Relaxed structures: I4/mcm Mo5Si3(101) on P3121 GeO2(10-10)

1 cell of Mo5Si3(101) on 2 of GeO2(10-10), with [11-1] along [1-21-3]; the film is strained by +4.6% and +2.3% in the plane and −2.4% along its normal. The learned potential PET-MAD placed the film on the substrate, for up to three pairs of terminations. DFT then relaxed up to 6 Å on each side of the interface, with the rest of the substrate held and the rest of the film rigid, and the same atoms of each slab alone.

The interface (30 Ge, 30 Mo, 60 O and 18 Si atoms), relaxed in r2SCAN+rVV10:
138
Lattice="4.9275 5.6507 0 -4.9275 5.6507 0 0 0 46.08" pbc="T T F"
O -0.936 3.279 6.842
O -0.936 8.929 6.842
O -1.487 6.126 6.877
O 3.441 6.126 6.877
Ge -0.785 1.817 7.779
Ge -1.559 4.616 7.765
Ge 3.369 4.616 7.765
Ge -0.785 7.468 7.779
O 0.864 1.375 8.128
O 0.864 7.026 8.128
O -3.207 4.321 8.257
O 1.721 4.321 8.257
Ge -4.013 5.577 9.143
Ge 0.915 5.577 9.143
O -1.467 2.227 9.318
O -0.706 4.967 9.298
O 4.221 4.967 9.298
O -1.467 7.878 9.318
O -3.311 6.052 10.649
O 1.617 6.052 10.649
Ge -2.273 7.455 10.8
Ge 2.655 7.455 10.8
O 1.708 3.222 11.147
O 1.707 8.873 11.147
O -1.168 1.395 12.102
O -1.168 7.046 12.102
O -0.559 4.255 12.454
O -0.559 9.906 12.454
Ge 1.1 3.767 12.688
Ge 1.1 9.418 12.688
Ge -1.364 5.651 13.145
Ge 3.564 5.651 13.145
O -3.022 5.163 13.379
O 1.905 5.162 13.379
O 1.296 2.372 13.731
O 1.296 8.023 13.731
O -0.737 6.139 14.698
O 4.19 6.139 14.698
Ge 0.264 1.884 15.05
Ge 0.264 7.534 15.05
O -0.737 3.279 15.402
O -0.737 8.93 15.402
O -3.632 7.046 16.369
O 1.296 7.046 16.369
O -3.022 4.255 16.721
O 1.905 4.255 16.721
Ge -1.364 3.767 16.956
Ge -1.364 9.418 16.956
Ge -3.827 5.651 17.412
Ge 1.1 5.651 17.412
O -0.559 5.163 17.646
O 4.369 5.162 17.646
O -1.168 2.372 17.998
O -1.168 8.023 17.998
O -3.201 6.139 18.966
O 1.726 6.139 18.966
Ge -2.2 7.534 19.317
Ge 2.727 7.534 19.317
O 1.726 3.279 19.669
O 1.726 8.93 19.669
O -1.168 1.395 20.637
O -1.168 7.046 20.637
O -0.559 4.255 20.989
O -0.559 9.906 20.989
Ge 1.1 3.767 21.223
Ge 1.1 9.418 21.223
Ge -1.366 5.639 21.652
Ge 3.577 5.648 21.673
O -3.033 5.193 21.84
O 1.911 5.191 21.833
O 1.197 8.081 22.349
O 1.177 2.496 22.431
O -0.671 6.093 23.18
O 4.275 6.137 23.209
Ge -0.04 2.078 23.62
O -1.324 3.286 23.627
Ge 0.052 7.628 23.594
O -1.126 8.945 23.706
O 2.178 5.324 24.796
O -2.769 5.528 24.805
Ge -1.671 4.224 25.061
Ge 3.457 4.238 25.118
O 0.648 7.485 25.205
O 0.555 2.037 25.285
O -0.168 4.736 25.832
O -0.135 10.679 25.983
Ge 1.177 6.035 26.128
Ge -3.667 6.251 26.183
O -2.036 3.106 26.42
O -1.683 8.882 26.608
Mo -0.149 3.257 27.43
Mo -0.318 9.927 27.935
Si 2.291 3.179 28.125
Mo -2.865 3.465 28.344
Si -1.096 5.334 28.514
Mo 1.453 5.713 28.632
Mo -3.445 6.465 28.671
Si 3.851 6.757 28.836
Mo -0.542 7.65 29.337
Mo -0.066 3.346 30.011
Si 0.573 9.781 30.376
Mo 3.007 4.668 30.547
Si -2.762 7.807 30.644
Mo 2.195 7.754 30.563
Mo -2.045 5.142 30.856
Si 0.511 5.655 31.043
Mo -0.043 0.781 31.351
Mo -0.536 7.844 32.075
Si -1.115 2.97 32.463
Mo 1.412 3.52 32.684
Si -2.759 6.587 32.788
Mo 2.158 6.586 32.79
Mo 1.422 9.631 32.892
Si 3.848 4.503 33.135
Mo -0.544 5.306 33.524
Mo -0.059 1.057 34.186
Si 0.476 7.516 34.57
Mo -2.022 8.036 34.82
Si -2.762 5.387 34.885
Mo 2.157 5.418 34.914
Mo -2.015 2.793 35.012
Si 0.477 3.351 35.26
Mo -0.072 9.82 35.666
Mo -0.576 5.542 36.313
Si 3.842 6.362 36.703
Mo -3.498 6.849 36.828
Si -2.743 4.174 37
Mo 2.121 4.209 37.091
Mo 1.42 7.291 37.144
Si -1.108 7.844 37.415
Mo -0.533 3.028 37.836
Mo 0.011 10.04 38.276
Si 0.413 5.225 38.828
Mo -2.194 5.746 38.803
Mo 2.777 6.226 39.01
Mo 2.053 2.948 39.093
Si 2.159 8.775 39.213
Si 0.375 1.058 39.276

The strained slab of I4/mcm Mo5Si3(101) alone (30 Mo and 18 Si atoms), relaxed in r2SCAN+rVV10:
48
Lattice="4.9275 5.6507 0 -4.9275 5.6507 0 0 0 25.6" pbc="T T F"
Mo -0.015 3.356 7.007
Si 2.385 3.246 7.58
Si -1.236 5.48 7.586
Mo -0.493 10.363 7.774
Mo -2.841 3.538 7.876
Si 3.627 7.062 7.925
Mo 1.398 5.694 7.975
Mo -3.63 6.519 8.115
Mo -0.582 7.669 8.684
Mo -0.081 3.44 9.378
Mo 2.837 4.707 9.89
Mo 2.19 7.773 9.944
Si 0.55 9.733 9.878
Si -2.768 7.81 10.02
Mo -2.04 5.177 10.174
Si 0.458 5.758 10.37
Mo -0.069 0.828 10.644
Mo -0.568 7.832 11.476
Si -1.139 2.961 11.824
Mo 1.373 3.502 12.073
Si -2.775 6.573 12.157
Mo 2.142 6.571 12.159
Mo 1.405 9.617 12.262
Si 3.832 4.488 12.504
Mo -0.56 5.292 12.893
Mo -0.075 1.043 13.556
Si 0.459 7.502 13.94
Mo -2.038 8.022 14.189
Si -2.778 5.372 14.254
Mo 2.141 5.404 14.284
Mo -2.031 2.779 14.381
Si 0.46 3.337 14.63
Mo -0.088 9.805 15.035
Mo -0.593 5.527 15.683
Si 3.825 6.348 16.072
Mo -3.514 6.835 16.198
Si -2.76 4.16 16.369
Mo 2.104 4.195 16.46
Mo 1.403 7.276 16.513
Si -1.124 7.83 16.785
Mo -0.549 3.014 17.205
Mo -0.006 10.025 17.645
Si 0.397 5.211 18.198
Mo -2.211 5.731 18.172
Mo 2.76 6.212 18.379
Mo 2.037 2.933 18.463
Si 0.359 1.043 18.645
Si 2.142 8.76 18.582

The interface (30 Ge, 30 Mo, 60 O and 18 Si atoms), relaxed in r2SCAN+rVV10:
138
Lattice="4.9275 5.6507 0 -4.9275 5.6507 0 0 0 46.08" pbc="T T F"
O -0.936 3.279 6.808
O -1.487 6.126 6.842
O 3.441 6.126 6.842
O -0.936 8.929 6.808
Ge -0.785 1.817 7.744
Ge -1.559 4.616 7.73
Ge 3.369 4.616 7.73
Ge -0.785 7.468 7.744
O 0.864 1.375 8.093
O 0.864 7.026 8.093
O -3.207 4.321 8.222
O 1.721 4.321 8.222
Ge -4.013 5.577 9.108
Ge 0.915 5.577 9.108
O -1.467 2.227 9.283
O -0.706 4.967 9.264
O 4.221 4.967 9.264
O -1.467 7.878 9.283
O -3.311 6.052 10.614
O 1.617 6.052 10.614
Ge -2.273 7.455 10.765
Ge 2.655 7.455 10.765
O 1.708 3.222 11.112
O 1.707 8.873 11.112
O -1.168 1.395 12.067
O -1.168 7.046 12.067
O -0.559 4.255 12.419
O -0.559 9.906 12.419
Ge 1.1 3.767 12.653
Ge 1.1 9.418 12.653
Ge -1.364 5.651 13.11
Ge 3.564 5.651 13.11
O -3.022 5.163 13.344
O 1.905 5.162 13.344
O 1.296 2.372 13.696
O 1.296 8.023 13.696
O -0.737 6.139 14.664
O 4.19 6.139 14.664
Ge 0.264 1.884 15.015
Ge 0.264 7.534 15.015
O -0.737 3.279 15.367
O -0.737 8.93 15.367
O -3.632 7.046 16.335
O 1.296 7.046 16.335
O -3.022 4.255 16.686
O 1.905 4.255 16.686
Ge -1.364 3.767 16.921
Ge -1.364 9.418 16.921
Ge -3.827 5.651 17.377
Ge 1.1 5.651 17.377
O -0.559 5.163 17.612
O 4.369 5.162 17.612
O -1.168 2.372 17.963
O -1.168 8.023 17.963
O -3.201 6.139 18.931
O 1.726 6.139 18.931
Ge -2.2 7.534 19.283
Ge 2.727 7.534 19.283
O 1.726 3.279 19.634
O 1.726 8.93 19.634
O -1.168 1.395 20.602
O -1.168 7.046 20.602
O -0.559 4.255 20.954
O -0.559 9.906 20.954
Ge 1.1 3.767 21.188
Ge 1.1 9.418 21.188
Ge -1.369 5.653 21.639
Ge 3.571 5.654 21.648
O 1.917 5.15 21.886
O -3.02 5.151 21.889
O 1.318 2.362 22.216
O 1.307 7.984 22.157
O 4.231 6.122 23.199
O -0.781 6.158 23.198
Ge 0.36 7.45 23.518
Ge 0.368 1.808 23.564
O -0.568 3.219 24.04
O -0.519 8.908 23.98
O 1.516 6.771 24.601
O -3.496 6.951 24.843
O -2.809 4.225 25.387
O 2.182 4.128 25.491
Ge -1.156 3.725 25.585
Ge -1.056 9.363 25.57
Ge 1.487 5.723 26.026
Ge -3.503 5.718 26.098
O -0.252 5.085 26.307
O -0.301 10.785 26.381
O -0.5 8.045 26.586
O -0.998 2.381 26.757
Mo 2.631 6.876 27.983
Si 0.162 8.039 28.146
Mo 0.267 2.286 28.423
Si -2.818 6.008 28.362
Mo -0.301 5.458 28.562
Mo -0.343 10.652 28.799
Si 2.06 4.459 28.871
Mo -2.47 3.568 29.277
Mo -1.888 7.886 29.874
Si 3.637 7.055 30.305
Mo 0.335 3.471 30.511
Mo 1.112 6.514 30.544
Si 0.301 9.048 30.573
Mo -3.861 6.101 30.78
Si -1.329 5.564 30.948
Mo 3.017 4.769 31.368
Mo -2.373 3.39 31.995
Si 1.969 2.564 32.355
Mo 0.327 4.633 32.74
Mo -0.487 7.669 32.654
Si 0.329 10.27 32.736
Mo -0.423 1.62 32.851
Si 2.01 6.725 33.079
Mo -2.382 5.921 33.468
Mo 3.03 4.519 34.131
Si -1.363 3.711 34.515
Si -4.582 5.842 34.844
Mo 1.065 8.84 34.761
Mo 0.31 5.814 34.864
Mo 1.091 2.776 34.956
Si -1.351 7.885 35.239
Mo 3.028 7.062 35.602
Mo -2.406 5.729 36.323
Si 2.017 4.897 36.631
Mo -0.401 10.038 36.799
Si 0.328 1.407 36.967
Mo -0.397 3.929 37.088
Mo 0.308 6.991 37.076
Si 1.952 8.996 37.148
Mo -2.397 8.275 37.81
Mo 3.09 6.882 38.352
Mo -3.917 5.529 38.779
Mo 0.971 4.985 38.993
Si -1.322 6.276 38.986
Mo 0.428 8.33 39.092
Si 3.571 4.522 39.25
Si 0.351 2.453 39.259
Mo -1.823 3.824 39.277

The strained slab of I4/mcm Mo5Si3(101) alone (30 Mo and 18 Si atoms), relaxed in r2SCAN+rVV10:
48
Lattice="4.9275 5.6507 0 -4.9275 5.6507 0 0 0 24" pbc="T T F"
Si -2.893 5.944 6.529
Mo 2.613 6.642 6.529
Si 0.396 7.95 6.516
Mo 0.211 2.124 6.663
Si 2.055 4.216 6.83
Mo -0.322 5.367 6.791
Mo -0.3 10.504 6.988
Mo -2.384 3.576 7.458
Mo -1.827 7.83 8.013
Si -1.219 1.475 8.665
Mo 0.42 3.452 8.685
Mo 1.108 6.478 8.666
Si 0.365 9.005 8.806
Mo -3.821 6.035 8.976
Si -1.321 5.512 9.148
Mo 3.081 4.76 9.46
Mo -2.339 3.379 10.221
Si 2.037 2.556 10.514
Mo -0.443 7.659 10.828
Mo 0.383 4.627 10.923
Si 0.35 10.248 10.93
Mo -0.346 1.62 11.065
Si 2.065 6.714 11.268
Mo -2.327 5.91 11.657
Mo 3.086 4.508 12.32
Si -1.307 3.7 12.703
Si -4.527 5.831 13.033
Mo 1.12 8.829 12.95
Mo 1.147 2.765 13.145
Mo 0.365 5.802 13.053
Si -1.296 7.874 13.428
Mo 3.084 7.051 13.791
Mo -2.351 5.717 14.512
Si 2.073 4.886 14.82
Mo -0.346 10.027 14.988
Si 0.383 1.395 15.156
Mo -0.342 3.918 15.277
Mo 0.363 6.98 15.265
Si 2.008 8.985 15.337
Mo -2.342 8.263 15.999
Mo 3.145 6.871 16.54
Mo -3.862 5.518 16.968
Mo 1.026 4.973 17.182
Si -1.267 6.265 17.175
Mo 0.484 8.319 17.281
Si 0.407 2.442 17.448
Si 3.626 4.511 17.439
Mo -1.768 3.813 17.466

The interface (30 Ge, 30 Mo, 60 O and 18 Si atoms), relaxed in r2SCAN+rVV10:
138
Lattice="4.9275 5.6507 0 -4.9275 5.6507 0 0 0 46.08" pbc="T T F"
O -0.936 3.279 6.623
O -0.936 8.929 6.623
O -1.487 6.126 6.657
O 3.441 6.126 6.657
Ge -1.559 4.616 7.546
Ge 3.369 4.616 7.546
Ge -0.785 1.817 7.56
Ge -0.785 7.468 7.56
O 0.864 1.375 7.908
O 0.864 7.026 7.908
O -3.207 4.321 8.037
O 1.721 4.321 8.037
Ge -4.013 5.577 8.924
Ge 0.915 5.577 8.924
O -1.467 2.227 9.099
O -0.706 4.967 9.079
O 4.221 4.967 9.079
O -1.467 7.878 9.099
O -3.311 6.052 10.429
O 1.617 6.052 10.429
Ge -2.273 7.455 10.581
Ge 2.655 7.455 10.581
O 1.708 3.222 10.927
O 1.707 8.873 10.927
O -1.168 1.395 11.883
O -1.168 7.046 11.883
O -0.559 4.255 12.234
O -0.559 9.906 12.234
Ge 1.1 3.767 12.469
Ge 1.1 9.418 12.469
Ge -1.364 5.651 12.925
Ge 3.564 5.651 12.925
O -3.022 5.163 13.159
O 1.905 5.162 13.159
O 1.296 2.372 13.511
O 1.296 8.023 13.511
O -0.737 6.139 14.479
O 4.19 6.139 14.479
Ge 0.264 1.884 14.831
Ge 0.264 7.534 14.831
O -0.737 3.279 15.182
O -0.737 8.93 15.182
O -3.632 7.046 16.15
O 1.296 7.046 16.15
O -3.022 4.255 16.502
O 1.905 4.255 16.502
Ge -1.364 3.767 16.736
Ge -1.364 9.418 16.736
Ge -3.827 5.651 17.193
Ge 1.1 5.651 17.193
O -0.559 5.163 17.427
O 4.369 5.162 17.427
O -1.168 2.372 17.779
O -1.168 8.023 17.779
O -3.201 6.139 18.746
O 1.726 6.139 18.746
Ge -2.2 7.534 19.098
Ge 2.727 7.534 19.098
O 1.726 3.279 19.45
O 1.726 8.93 19.45
O -1.168 1.395 20.417
O -1.168 7.046 20.417
O -0.559 4.255 20.769
O -0.559 9.906 20.769
Ge 1.1 3.767 21.003
Ge 1.1 9.418 21.003
Ge 3.56 5.642 21.449
Ge -1.361 5.654 21.46
O -3.022 5.174 21.659
O 1.902 5.165 21.677
O 1.271 2.391 22.085
O 1.249 8.033 22.057
O 4.16 6.141 23.014
O -0.778 6.179 23.026
Ge 0.183 1.913 23.362
Ge 0.167 7.624 23.37
O -0.881 9.052 23.504
O -0.888 3.292 23.576
O -3.099 4.556 24.692
O 1.146 7.289 24.761
O 0.983 1.612 24.869
Ge 3.401 3.925 25.039
Ge -1.512 3.958 25.032
O 1.82 4.632 25.018
Ge -3.748 5.78 25.836
O -0.65 5.232 25.935
O -1.373 8.036 25.916
O 4.387 5.059 26.021
Ge 1.074 6.004 26.005
O -1.467 2.837 26.425
Si -1.562 1.919 27.835
Mo -1.521 7.99 27.788
Si 1.566 3.869 28.005
Mo -0.869 4.462 28.024
Mo 4.048 4.906 28.219
Si -3.274 5.493 28.221
Mo 1.394 6.247 28.613
Mo 0.61 1.957 29.359
Si 0.118 8.393 29.664
Mo -2.372 3.337 29.931
Mo -1.556 6.398 29.876
Si 3.39 6.452 30.099
Mo 2.693 3.824 30.287
Si 0.148 4.331 30.327
Mo -4.26 5.055 30.758
Mo 1.156 6.477 31.507
Si -3.152 7.3 31.773
Mo -0.709 2.21 32.064
Mo -1.534 5.239 32.123
Si 3.398 5.271 32.213
Mo -0.75 8.277 32.276
Si 1.76 8.81 32.506
Mo 1.162 3.949 32.903
Mo -4.25 5.351 33.566
Si 0.143 6.159 33.949
Mo 2.643 6.681 34.196
Mo -1.543 4.072 34.295
Si 3.39 4.072 34.297
Mo -2.291 7.111 34.399
Si 0.107 2.007 34.593
Mo 0.68 8.45 35.027
Mo 1.176 4.136 35.68
Si -3.223 4.939 36.077
Mo 4.109 5.503 36.271
Si -1.531 8.512 36.417
Mo -1.537 2.85 36.482
Mo -0.832 5.954 36.555
Si 1.734 6.484 36.637
Mo 1.153 1.616 37.103
Mo 0.665 8.635 37.786
Si -0.002 3.771 38.311
Mo 2.587 4.344 38.264
Mo -2.268 5.023 38.495
Mo 3.383 7.184 38.562
Si -1.478 7.494 38.74
Mo 0.674 6.131 38.849
Si 0.073 10.884 38.846
Mo 1.079 1.79 39.501

The strained slab of I4/mcm Mo5Si3(101) alone (30 Mo and 18 Si atoms), relaxed in r2SCAN+rVV10:
48
Lattice="4.9275 5.6507 0 -4.9275 5.6507 0 0 0 25.6" pbc="T T F"
Si 1.555 4.07 6.938
Si -1.579 1.999 7.016
Mo -1.65 7.87 7.114
Mo -0.937 4.531 7.228
Mo 3.938 5.017 7.422
Si -3.346 5.472 7.371
Mo 1.276 6.363 7.968
Mo 0.699 2.067 8.399
Si 0.098 8.525 8.784
Mo -1.62 6.513 9.048
Mo -2.323 3.455 9.087
Si 3.418 6.573 9.22
Mo 2.628 3.885 9.395
Si 0.126 4.387 9.533
Mo -4.293 5.144 9.86
Mo 1.14 6.572 10.594
Si -3.216 7.369 10.934
Mo -0.75 2.27 11.204
Mo -1.553 5.32 11.295
Si 3.37 5.332 11.338
Mo -0.802 8.35 11.401
Si 1.718 8.895 11.656
Mo 1.138 4.026 12.046
Mo -4.275 5.428 12.709
Si 0.118 6.236 13.093
Mo 2.619 6.758 13.339
Mo -1.568 4.149 13.438
Si 3.366 4.149 13.44
Mo -2.316 7.188 13.542
Si 0.082 2.083 13.737
Mo 0.656 8.527 14.171
Mo 1.151 4.213 14.824
Si -3.247 5.016 15.221
Mo 4.085 5.58 15.414
Mo -1.561 2.927 15.625
Si -1.556 8.589 15.56
Mo -0.856 6.031 15.698
Si 1.709 6.561 15.781
Mo 1.129 1.693 16.247
Mo 0.641 8.711 16.929
Mo 2.562 4.421 17.408
Si -0.026 3.847 17.454
Mo -2.292 5.1 17.639
Mo 3.358 7.261 17.705
Si -1.502 7.57 17.883
Mo 0.65 6.208 17.993
Si 0.048 10.961 17.99
Mo 1.055 1.866 18.644
